Relaxed surfaces of AgGaS2 (P63/mmc)

Miller indices refer to the conventional cell with roughly a = 3.6 Å, c = 13.1 Å. A slab's termination, or an adsorbate's site, needn't be the most stable one. Unless it was free, the lattice is the bulk crystal's, which may come from another functional.

A (11-23) slab (14 Ag, 14 Ga and 28 S atoms), relaxed in r2SCAN with the first 21 atoms held:
56
Lattice="6.1367 0 0 3.0683 14.199 0 0 0 26.11" pbc="T T F"
Ga 6.137 4.779 11.002
S 7.159 10.268 11.307
Ag 1.023 1.063 11.412
S 4.091 6.057 11.518
Ga 3.068 11.547 11.823
S 5.114 2.837 12.128
Ag 2.046 7.831 12.234
S 5.114 12.825 12.339
Ga 3.068 4.116 12.644
S 4.091 9.605 12.95
Ag 4.091 0.4 13.055
S 7.159 5.394 13.16
Ga 6.137 10.884 13.466
S 2.046 2.174 13.771
Ag 5.114 7.168 13.876
S 8.182 12.162 13.982
Ga 6.137 3.453 14.287
S 7.159 8.942 14.592
Ag 4.091 13.936 14.698
S 4.091 4.731 14.803
Ga 3.068 10.221 15.108
S 1.662 4.477 6.764
S 4.912 7.54 7.044
S 0.882 0.009 7.356
Ag 6.173 9.516 7.432
Ag 6.561 2.362 7.683
Ga 6.215 5.842 7.68
S 6.947 11.702 7.94
Ga 8.842 12.86 8.603
S 4.943 4.163 8.718
Ga 2.702 4.66 8.786
Ag 2.628 0.38 9
Ag 2.064 9.074 9.316
Ag 4.286 7.398 9.431
S 7.52 6.53 9.516
S 3.92 11.145 9.638
Ga 6.136 12.002 10.188
S 7.698 13.914 10.326
S 1.876 3.313 10.452
S 4.93 11.598 15.62
S 4.723 1.177 15.736
Ga 3.244 3.028 16.086
S 1.052 3.753 16.513
S 4.744 8.05 16.842
Ag 2.745 0.345 17.005
S 8.102 10.675 17.34
Ga 5.887 2.058 17.588
Ag 4.604 5.734 17.601
Ag 1.43 5.84 17.681
Ga 6.376 9.261 18.039
Ag 4.176 12.376 18.06
S 4.148 3.414 18.25
Ga 3.33 9.112 18.347
S 1.008 0.616 18.685
S 7.791 7.747 19.117
S 4.913 10.293 19.459

A (11-22) slab (12 Ag, 12 Ga and 24 S atoms), relaxed in r2SCAN with the first 18 atoms held:
48
Lattice="6.1367 0 0 0 13.6352 0 0 0 25.3805" pbc="T T F"
Ga 0 5.437 10.98
Ga 3.068 12.254 10.98
S 4.091 6.768 11.338
S 5.114 13.586 11.338
Ag 1.023 1.798 11.835
Ag 2.046 8.615 11.835
S 5.114 3.645 12.332
S 4.091 10.462 12.332
Ga 3.068 4.976 12.69
Ga 0 11.794 12.69
S 1.023 6.308 13.049
S 2.046 13.125 13.049
Ag 4.091 1.337 13.546
Ag 5.114 8.155 13.546
S 2.046 3.185 14.043
S 1.023 10.002 14.043
Ga 0 4.516 14.401
Ga 3.068 11.334 14.401
S 0.97 4.968 6.185
S 3.903 7.487 6.898
Ag 6.113 2.757 7.146
Ga 5.517 5.971 7.46
Ga 2.542 5.747 7.649
S 0.771 0.453 7.745
S 4.195 4.33 8.286
Ag 3.933 9.468 8.299
S 3.851 11.83 8.774
S 0.893 6.763 9.076
Ag 1.711 2.093 9.197
Ga 5.817 12.874 9.257
Ag 0.912 9.112 9.352
S 0.979 11.226 10.385
S 1.837 3.956 10.683
S 4.905 12.815 14.697
S 4.047 5.545 14.995
Ag 3.981 7.659 16.028
Ga 2.748 3.897 16.123
Ag 4.779 1.042 16.184
S 3.962 10.007 16.304
S 0.783 4.94 16.606
Ag 0.865 7.302 17.082
S 1.127 12.44 17.095
S 3.839 2.682 17.636
Ga 5.61 11.024 17.732
Ga 2.449 10.8 17.92
Ag 3.044 0.378 18.234
S 0.835 9.283 18.482
S 4.039 11.803 19.196

A (11-28) slab (18 Ag, 18 Ga and 36 S atoms), relaxed in r2SCAN with the first 24 atoms held:
72
Lattice="6.1367 0 0 0 19.3446 0 0 0 24.4374" pbc="T T F"
S 4.091 0.228 10.817
S 2.046 9.9 10.817
Ag 5.114 2.828 11.013
Ga 3.068 7.664 11.013
Ag 1.023 12.5 11.013
Ga 3.068 17.336 11.013
S 4.091 5.428 11.209
S 2.046 15.1 11.209
S 5.114 8.603 12.023
S 1.023 18.275 12.023
Ag 2.046 1.53 12.219
Ga 0 6.366 12.219
Ag 4.091 11.202 12.219
Ga 0 16.039 12.219
S 1.023 4.13 12.414
S 5.114 13.802 12.414
S 2.046 7.305 13.229
S 4.091 16.977 13.229
Ag 5.114 0.232 13.424
Ga 3.068 5.069 13.424
Ag 1.023 9.905 13.424
Ga 3.068 14.741 13.424
S 4.091 2.832 13.62
S 2.046 12.505 13.62
S 6.027 4.018 6.598
S 0.11 13.69 6.598
S 0.762 9.401 7.429
S 5.374 19.074 7.429
Ga 5.587 2.1 7.726
Ag 4.395 5.673 7.671
Ga 0.55 11.772 7.726
Ag 1.742 15.345 7.671
S 3.279 2.288 7.762
S 2.857 11.96 7.762
Ag 0.933 5.265 8.306
Ag 5.203 14.937 8.306
Ga 3.431 0.176 8.554
Ga 2.705 9.849 8.554
S 4.044 7.99 8.731
S 2.093 17.662 8.731
Ag 2.996 3.879 9.604
Ag 3.141 13.552 9.604
S 0.718 1.723 9.655
Ga 6.018 9.043 9.742
S 5.419 11.395 9.655
Ga 0.119 18.715 9.742
S 1.028 6.834 10.052
S 5.109 16.506 10.052
S 5.109 5.899 14.385
S 1.028 15.571 14.385
Ga 0.119 3.69 14.696
Ga 6.018 13.362 14.696
S 0.718 1.338 14.783
Ag 3.141 8.853 14.833
S 5.419 11.01 14.783
Ag 2.996 18.526 14.833
S 2.093 4.743 15.706
S 4.044 14.415 15.706
Ga 3.431 2.884 15.883
Ga 2.705 12.556 15.883
Ag 5.203 7.468 16.131
Ag 0.933 17.14 16.131
S 3.279 0.773 16.675
Ga 5.587 0.96 16.711
S 2.857 10.445 16.675
Ga 0.55 10.633 16.711
Ag 1.742 7.06 16.766
Ag 4.395 16.732 16.766
S 5.374 3.331 17.009
S 0.762 13.004 17.009
S 0.11 8.715 17.84
S 6.027 18.387 17.84

A (11-21) slab (24 Ag, 24 Ga and 48 S atoms), relaxed in r2SCAN with the first 34 atoms held:
96
Lattice="6.1367 0 0 0 26.571 0 0 0 24.9341" pbc="T T F"
Ag 2.046 9.315 10.711
Ag 5.114 22.6 10.711
S 4.091 11.21 10.966
S 1.023 24.496 10.966
Ga 0 12.577 11.15
Ga 3.068 25.862 11.15
S 5.114 0.658 11.334
S 2.046 13.943 11.334
Ag 1.023 2.554 11.589
Ag 4.091 15.839 11.589
S 5.114 4.449 11.844
S 2.046 17.735 11.844
Ga 3.068 5.816 12.028
Ga 0 19.101 12.028
S 1.023 7.183 12.212
S 4.091 20.468 12.212
Ag 5.114 9.078 12.467
Ag 2.046 22.364 12.467
S 1.023 10.974 12.722
S 4.091 24.26 12.722
Ga 3.068 12.341 12.906
Ga 0 25.626 12.906
S 2.046 0.422 13.09
S 5.114 13.707 13.09
Ag 4.091 2.317 13.345
Ag 1.023 15.603 13.345
S 2.046 4.213 13.6
S 5.114 17.499 13.6
Ga 0 5.58 13.784
Ga 3.068 18.865 13.784
S 4.091 6.946 13.968
S 1.023 20.232 13.968
Ag 2.046 8.842 14.223
Ag 5.114 22.128 14.223
S 4.398 0.938 6.697
S 1.121 25.061 6.791
S 4.106 12.439 7.058
S 2.338 8.138 7.165
S 0.168 21.259 7.167
Ag 3.658 10.127 7.426
S 3.176 18.672 7.374
Ag 4.641 3.078 7.691
S 1.524 14.872 7.715
Ga 2.782 26.245 7.713
Ga 5.949 13.396 7.957
S 5.244 5.313 8.081
Ga 5.831 26.308 8.053
Ga 4.62 20.23 8.255
Ga 3.535 6.799 8.438
Ga 1.636 20.016 8.417
Ag 0.407 9.126 8.469
Ag 3.992 16.815 8.748
Ag 0.878 23.235 8.665
Ga 2.82 13.324 8.903
Ag 1.977 3.169 9.003
S 0.988 11.704 9.015
S 4.179 24.996 9.037
S 1.445 0.878 9.176
S 3.085 21.633 9.163
S 4.721 14.596 9.507
S 6.075 18.939 9.626
S 2.156 5.398 9.784
Ag 1.286 16.397 9.754
S 4.818 7.952 9.964
Ga 6.047 6.001 10.283
Ga 2.978 25.441 14.651
S 1.749 23.49 14.97
Ag 4.355 15.045 15.18
S 5.225 26.044 15.15
S 3.006 12.503 15.308
S 1.653 16.846 15.427
S 4.514 3.994 15.758
S 0.017 9.809 15.771
Ag 5.045 1.702 15.931
S 1.111 6.446 15.897
S 4.056 19.738 15.919
Ga 5.889 18.118 16.031
Ag 0.924 14.627 16.187
Ag 3.946 8.207 16.269
Ga 4.705 11.426 16.517
Ag 3.476 22.316 16.465
Ga 0.466 24.643 16.496
Ga 1.551 11.212 16.679
Ga 2.762 5.134 16.881
S 2.175 26.129 16.854
Ga 2.88 18.046 16.977
Ag 1.573 1.793 17.244
Ga 5.85 5.197 17.221
S 4.593 16.57 17.219
Ag 0.59 21.316 17.508
S 0.108 12.77 17.561
S 3.237 10.183 17.767
S 5.407 23.304 17.769
S 1.037 19.003 17.876
S 4.19 6.381 18.143
S 1.33 3.933 18.237
